Relaxed crystal structures

Sn2Ta2O7 (I41md), relaxed in r2SCAN:
{"group": "I4_1md", "cell": {"a": 7.45, "c": 10.971}, "sites": [["Sn", "8b", 0, 0.2461, 0.997], ["Ta", "8b", 0, 0.2524, 0.4824], ["O", "4a", 0, 0, 0.1632], ["O", "4a", 0, 0, 0.5219], ["O", "4a", 0, 0, 0.918], ["O", "16c", 0.1869, 0.1916, 0.3449]]}

Sn2Ta2O7 (Cc), relaxed in r2SCAN:
{"group": "Cc", "cell": {"a": 10.8, "b": 10.569, "c": 7.681, "beta": 135.65}, "sites": [["Sn", "4a", 0.151, 0.9788, 0.296], ["Sn", "4a", 0.869, 0.7574, 0.7569], ["Ta", "4a", 0.6336, -0.0019, 0.2441], ["Ta", "4a", 0.3855, 0.7485, 0.7447], ["O", "4a", 0.8144, 0.8696, -0.0315], ["O", "4a", 0.4511, 0.879, -0.0298], ["O", "4a", 0.1265, 0.8402, 1.0976], ["O", "4a", 0.8121, 0.8758, 0.3343], ["O", "4a", 0.4368, 0.8799, 0.5964], ["O", "4a", 0.631, 0.6848, 0.9754], ["O", "4a", 0.6415, 0.062, -0.0155]]}

Hg2Mo2O7 (P-1), relaxed in r2SCAN:
{"group": "P-1", "cell": {"a": 9.303, "b": 8.002, "c": 5.114, "alpha": 95.86, "beta": 95.13, "gamma": 72.82}, "sites": [["Hg", "2i", 0.407, 0.8188, 0.8361], ["Hg", "2i", 0.3554, 0.4236, 1.0417], ["Mo", "2i", -0.0129, 0.1929, 0.905], ["Mo", "2i", 0.2244, 0.1472, 0.4306], ["O", "2i", 0.0753, 0.0108, 0.1978], ["O", "2i", 0.1238, 0.2831, 0.1256], ["O", "2i", -0.0031, 0.2752, 0.6072], ["O", "2i", 0.2144, 0.0179, 0.7101], ["O", "2i", 0.8151, 0.3295, 0.0202], ["O", "2i", 0.2873, 0.3181, 0.5812], ["O", "2i", 0.38, 0.01, 0.2797]]}

Hg2Mo2O7 (P-1), relaxed in r2SCAN:
{"group": "P-1", "cell": {"a": 7.075, "b": 8.175, "c": 7.875, "alpha": 92.13, "beta": 57.05, "gamma": 66.87}, "sites": [["Hg", "2i", 1.0096, 0.3665, 0.1732], ["Hg", "2i", -0.049, 0.3792, 0.6751], ["Mo", "2i", 0.6825, 0.1367, 0.1274], ["Mo", "2i", 0.6777, 0.1213, 0.622], ["O", "2i", 0.9852, 0.1513, 0.0455], ["O", "2i", 0.7085, 0.0544, 0.3924], ["O", "2i", 0.4887, 0.0092, 0.2145], ["O", "2i", 0.452, 0.3548, 0.3166], ["O", "2i", 0.4243, 0.3465, 0.7525], ["O", "2i", 0.6915, 0.1646, 0.9047], ["O", "2i", 0.9656, 0.1635, 0.5001]]}

Hg2W2O7 (P-1), relaxed in r2SCAN:
{"group": "P-1", "cell": {"a": 9.329, "b": 8.038, "c": 5.127, "alpha": 95.47, "beta": 94.48, "gamma": 71.65}, "sites": [["Hg", "2i", 0.4048, 0.8302, 0.847], ["Hg", "2i", 0.3614, 0.4228, 0.0345], ["W", "2i", 0.9891, 0.1891, 0.899], ["W", "2i", 0.2142, 0.1626, 0.4319], ["O", "2i", 0.0729, 0.0132, 0.1985], ["O", "2i", 0.1159, 0.2887, 0.1248], ["O", "2i", 0.9929, 0.2792, 0.5971], ["O", "2i", 0.2083, 0.0299, 0.7192], ["O", "2i", 0.8128, 0.3274, 0.0094], ["O", "2i", 0.2829, 0.3277, 0.5811], ["O", "2i", 0.3731, 0.0154, 0.2857]]}

Hg2Mo2O7 (P-1), relaxed in r2SCAN:
{"group": "P-1", "cell": {"a": 9.1, "b": 7.461, "c": 6.088, "alpha": 104.89, "beta": 91.35, "gamma": 82.37}, "sites": [["Hg", "2i", 0.38, 0.0191, 0.6041], ["Hg", "2i", 0.3832, 0.5797, 0.1205], ["Mo", "2i", 0.8345, 0.8986, 0.8925], ["Mo", "2i", 0.0118, 0.7781, 0.3089], ["O", "2i", 0.042, 0.8277, 0.0213], ["O", "2i", 0.8159, 0.9297, 0.2207], ["O", "2i", 0.9348, 0.8997, 0.6094], ["O", "2i", 0.6803, 0.0634, 0.8975], ["O", "2i", 0.7659, 0.691, 0.7953], ["O", "2i", 0.2057, 0.7184, 0.3544], ["O", "2i", 0.9398, 0.5751, 0.2496]]}
